Relaxed structures: Zr5P2Se4

One point defect at a time was put into Zr5P2Se4: P-on-Se antisite (6-fold site); Zr vacancy (site 2 of 3); P-on-Zr antisite (site 3 of 3). The perfect cell has 33 atoms. Its lattice was held, and the atoms relaxed.

A neutral P-on-Se antisite (6-fold site) in Zr5P2Se4 (C2/m), 33-atom cell, relaxed in r2SCAN+D3(BJ):
33
Lattice="0 6.3809 0 -5.5261 3.1905 0 1.842 1.0635 19.3382" pbc="T T T"
Zr -1.948 3.129 0.055
Zr -3.684 6.503 0.055
Zr -5.42 9.51 0.055
Se 0 2.127 1.718
Se -1.842 5.317 1.718
P -3.684 8.508 1.76
Zr -1.919 3.146 3.545
Zr 0.077 6.337 3.545
Zr -3.684 6.469 3.545
P -0.023 4.241 4.987
P -3.684 4.28 4.988
P -1.82 7.431 4.988
Zr 0 2.126 6.502
Zr -1.843 5.317 6.502
Zr -3.684 8.508 6.522
Se -1.847 3.188 8.145
Se -3.685 6.386 8.144
Se 0.004 6.378 8.144
Se -3.687 4.256 11.184
Se 0.003 4.256 11.184
Se -1.841 7.441 11.184
Zr -0.008 2.132 12.819
Zr -1.842 5.308 12.819
Zr -3.675 8.513 12.818
P -1.842 3.191 14.326
P -3.684 6.381 14.338
P 0 6.381 14.338
Zr -3.673 4.248 15.749
Zr -0.011 4.248 15.749
Zr -1.842 7.457 15.749
Se 0.021 2.115 17.633
Se -1.842 5.342 17.633
Se -3.705 8.496 17.633

A neutral P-on-Se antisite (6-fold site) in Zr5P2Se4 (C2/m), 33-atom cell, relaxed in rVV10:
33
Lattice="-0.0001 6.4624 0 -5.5965 3.2312 0 1.8656 1.0771 19.5712" pbc="T T T"
Zr -1.975 3.168 0.063
Zr -3.731 6.589 0.063
Zr -5.487 9.63 0.063
Se 0 2.154 1.755
Se -1.866 5.385 1.755
P -3.731 8.617 1.797
Zr -1.951 3.182 3.614
Zr 0.085 6.413 3.614
Zr -3.731 6.561 3.614
P -3.731 4.338 5.071
P -0.026 4.293 5.07
P -1.84 7.524 5.071
Zr 0 2.154 6.594
Zr -1.866 5.385 6.594
Zr -3.731 8.616 6.612
Se -1.871 3.228 8.27
Se -3.731 6.469 8.27
Se 0.005 6.459 8.27
Se -3.732 4.31 11.287
Se 0.002 4.309 11.287
Se -1.865 7.538 11.287
Zr -0.005 2.158 12.956
Zr -1.865 5.379 12.956
Zr -3.725 8.62 12.955
P -1.865 3.231 14.476
P -3.731 6.463 14.483
P 0 6.463 14.483
Zr -3.725 4.305 15.909
Zr -0.006 4.305 15.909
Zr -1.865 7.546 15.909
Se 0.02 2.143 17.836
Se -1.865 5.408 17.836
Se -3.751 8.605 17.835

A neutral Zr vacancy (site 2 of 3) in Zr5P2Se4 (C2/m), 33-atom cell, relaxed in r2SCAN+D3(BJ):
32
Lattice="0 6.3809 0 -5.5261 3.1905 0 1.842 1.0635 19.3382" pbc="T T T"
Zr -3.686 6.38 0.041
Zr -1.842 3.193 0.051
Zr 0.002 6.38 0.051
Se 0.018 2.137 1.755
Se -1.861 5.329 1.755
Se -3.683 8.486 1.755
Zr -1.842 3.19 3.592
Zr 0 6.381 3.592
P 0.05 4.225 4.931
P -3.684 4.312 4.931
P -1.892 7.415 4.931
Zr -0.004 2.125 6.506
Zr -1.838 5.315 6.506
Zr -3.684 8.512 6.506
Se -1.842 3.19 8.131
Se -3.684 6.381 8.112
Se 0 6.381 8.131
Se -3.684 4.255 11.18
Se 0.001 4.253 11.18
Se -1.843 7.444 11.18
Zr -0.001 2.127 12.819
Zr -1.841 5.317 12.819
Zr -3.684 8.509 12.819
P -1.842 3.19 14.332
P -3.683 6.381 14.333
P 0 6.381 14.332
Zr -3.684 4.253 15.753
Zr -0.001 4.254 15.753
Zr -1.841 7.445 15.754
Se -0.001 2.127 17.632
Se -1.842 5.318 17.63
Se -3.683 8.507 17.63

A neutral Zr vacancy (site 2 of 3) in Zr5P2Se4 (C2/m), 33-atom cell, relaxed in rVV10:
32
Lattice="-0.0001 6.4624 0 -5.5965 3.2312 0 1.8656 1.0771 19.5712" pbc="T T T"
Zr -3.732 6.462 0.047
Zr -1.866 3.233 0.06
Zr 0.001 6.461 0.06
Se 0.022 2.167 1.795
Se -1.888 5.399 1.796
Se -3.731 8.59 1.796
Zr -1.866 3.231 3.671
Zr 0 6.462 3.671
P 0.053 4.277 5.014
P -3.731 4.37 5.014
P -1.919 7.508 5.014
Zr -0.005 2.151 6.601
Zr -1.861 5.383 6.601
Zr -3.731 8.622 6.601
Se -3.731 6.462 8.239
Se -1.866 3.231 8.258
Se 0 6.462 8.258
Se -3.731 4.31 11.282
Se 0.002 4.307 11.282
Se -1.867 7.539 11.282
Zr -0.001 2.154 12.955
Zr -1.864 5.384 12.955
Zr -3.731 8.618 12.955
P -1.865 3.231 14.478
P -3.73 6.463 14.479
P -0.001 6.463 14.478
Zr -3.731 4.308 15.912
Zr 0 4.309 15.912
Zr -1.865 7.54 15.913
Se 0 2.154 17.834
Se -1.866 5.386 17.833
Se -3.731 8.616 17.833

A neutral P-on-Zr antisite (site 3 of 3) in Zr5P2Se4 (C2/m), 33-atom cell, relaxed in r2SCAN+D3(BJ):
33
Lattice="0 6.3809 0 -5.5261 3.1905 0 1.842 1.0635 19.3382" pbc="T T T"
Se 0 2.125 1.725
Se -1.844 5.318 1.725
Se -3.683 8.509 1.74
Zr -1.843 3.19 3.586
Zr -3.684 6.382 3.586
Zr 0.001 6.381 3.586
P -3.684 4.15 5.048
P 0.089 4.306 5.047
P -1.932 7.496 5.048
Zr 0 2.127 6.417
Zr -1.842 5.318 6.417
P -3.684 8.508 7.171
Se -1.878 3.17 8.171
Se -3.684 6.422 8.171
Se 0.036 6.36 8.171
Se -3.683 4.256 11.152
Se -0.003 4.252 11.152
Se -1.84 7.444 11.152
Zr 0.002 2.126 12.785
Zr -1.842 5.32 12.785
Zr -3.685 8.507 12.785
P -1.843 3.19 14.295
P -3.684 6.382 14.291
P 0.001 6.38 14.291
Zr -3.687 4.257 15.701
Zr 0.001 4.255 15.701
Zr -1.84 7.44 15.701
Se 0 2.127 17.581
Se -1.842 5.317 17.581
Se -3.684 8.508 17.576
Zr 0.002 4.255 19.315
Zr -1.846 7.449 19.315
Zr -3.682 10.629 19.315

A neutral P-on-Zr antisite (site 3 of 3) in Zr5P2Se4 (C2/m), 33-atom cell, relaxed in rVV10:
33
Lattice="-0.0001 6.4624 0 -5.5965 3.2312 0 1.8656 1.0771 19.5712" pbc="T T T"
Se 0 2.155 1.757
Se -1.865 5.385 1.757
Se -3.732 8.616 1.77
Zr -1.87 3.229 3.656
Zr -3.731 6.467 3.656
Zr 0.004 6.46 3.656
P -3.731 4.213 5.125
P 0.082 4.356 5.124
P -1.948 7.587 5.125
Zr 0 2.154 6.509
Zr -1.866 5.385 6.509
P -3.731 8.616 7.321
Se -1.879 3.224 8.315
Se -3.731 6.478 8.315
Se 0.013 6.455 8.315
Se -3.73 4.31 11.256
Se -0.002 4.307 11.256
Se -1.864 7.539 11.256
Zr 0.002 2.154 12.919
Zr -1.865 5.387 12.919
Zr -3.732 8.616 12.923
P -1.866 3.231 14.438
P -3.731 6.463 14.434
P 0.001 6.462 14.434
Zr -3.734 4.311 15.857
Zr 0.001 4.309 15.857
Zr -1.864 7.536 15.857
Se 0 2.154 17.775
Se -1.865 5.386 17.775
Se -3.731 8.616 17.776
Zr -3.727 4.308 19.547
Zr -0.005 4.305 19.547
Zr -1.864 7.543 19.547
